Relaxed point defects in BeHg2Te3 (Cc)

Each is one defect in a periodic cell, named by the atoms that it adds and removes. Nearby atoms may have rearranged, and its site needn't be the most stable one. Unless it was free, the lattice is the bulk crystal's, which may come from another functional.

One Be vacancy (Be7Hg16Te24, charge -2), relaxed in r2SCAN+rVV10:
47
Lattice="-6.242 -6.6368 7.0838 -6.242 6.6368 7.0838 -8.8827 -6.6368 -7.2184" pbc="T T T"
Hg -10.208 -3.403 -3.752
Be -10.106 -7.676 -3.673
Te -7.473 -3.018 -2.876
Te -11.295 -5.776 -2.589
Be -11.323 -5.634 -0.111
Hg -7.595 -3.201 -0.068
Hg -11.395 -9.919 0.034
Hg -15.208 -3.051 -0.01
Hg -11.384 -1.07 0.045
Hg -15.282 -7.916 0.056
Hg -3.704 -1.177 0.128
Te -9.016 -5.51 0.673
Te -12.47 -3.608 0.661
Te -4.907 -3.636 0.721
Te -12.528 -7.49 0.976
Te -8.698 -0.852 1.009
Te -1.154 -0.722 1.125
Hg -12.502 1.193 3.37
Be -12.514 -7.649 3.46
Hg -8.662 -5.489 3.518
Hg -16.42 -5.443 3.467
Hg -12.587 -3.431 3.494
Be -8.699 -1.038 3.496
Hg -5.085 -3.538 3.566
Hg -5.076 1.166 3.578
Hg -8.813 3.245 3.569
Te -17.802 -7.759 4.208
Te -14.004 -1.101 4.186
Te -10.229 -7.726 4.304
Te -17.511 -3 4.263
Te -9.885 -3.039 4.267
Te -6.421 -1.163 4.332
Te -6.112 3.658 4.328
Te -13.754 -5.783 4.526
Te -6.142 -5.859 4.614
Te -9.921 0.842 4.55
Be -13.728 -5.619 7.018
Hg -13.819 -1.163 7.015
Be -9.945 1.018 7.034
Hg -9.889 -3.162 7.156
Te -19.135 -5.499 7.706
Te -11.437 -5.485 7.797
Te -7.296 -3.823 7.814
Te -14.903 -3.62 7.816
Te -7.643 1.158 7.824
Te -11.176 -0.851 8.063
Be -11.206 -0.971 10.528

Be in place of one Te atom (Be9Hg16Te23, charge +4), relaxed in r2SCAN+rVV10:
48
Lattice="-6.242 -6.6368 7.0838 -6.242 6.6368 7.0838 -8.8827 -6.6368 -7.2184" pbc="T T T"
Be -10.099 -7.631 -3.739
Hg -10.095 -3.582 -3.696
Te -7.47 -2.957 -2.978
Te -11.419 -5.827 -2.746
Be -11.174 -6.074 -0.402
Hg -11.214 -0.598 -0.38
Hg -11.482 -9.746 -0.167
Hg -7.521 -2.976 -0.217
Be -15.085 -12.228 -0.148
Hg -3.865 -1.216 -0.02
Te -9.094 -5.355 0.509
Te -4.969 -3.673 0.666
Te -12.642 -7.389 0.885
Te -8.799 -0.834 0.967
Te -1.23 -0.765 1.026
Be -9.924 -4.531 2.457
Be -12.534 -7.59 3.32
Hg -4.987 -3.304 3.417
Be -8.813 -1.014 3.414
Hg -16.491 -5.497 3.486
Hg -5.216 1.085 3.483
Hg -12.427 1.27 3.55
Hg -8.706 3.148 3.451
Hg -12.988 -3.324 4.039
Te -17.79 -7.901 4.088
Hg -8.544 -5.777 4.095
Te -17.47 -2.994 4.137
Te -10.273 -7.857 4.164
Te -10.053 -3.05 4.188
Te -6.551 -1.193 4.231
Te -14.079 -0.875 4.276
Te -6.079 3.609 4.291
Te -13.831 -5.864 4.482
Te -9.906 0.852 4.545
Te -5.926 -5.703 4.634
Hg -6.798 3.498 6.946
Be -13.832 -5.619 6.966
Hg -6.374 -1.168 7.036
Be -9.965 1.008 6.997
Hg -13.81 -1.261 7.131
Hg -10.16 -3.245 7.394
Te -11.548 -5.575 7.744
Te -15.051 -3.644 7.743
Te -19.104 -5.377 7.838
Te -7.437 -3.611 7.791
Te -7.703 1.11 7.871
Te -11.232 -0.793 8.097
Be -11.204 -1.018 10.58
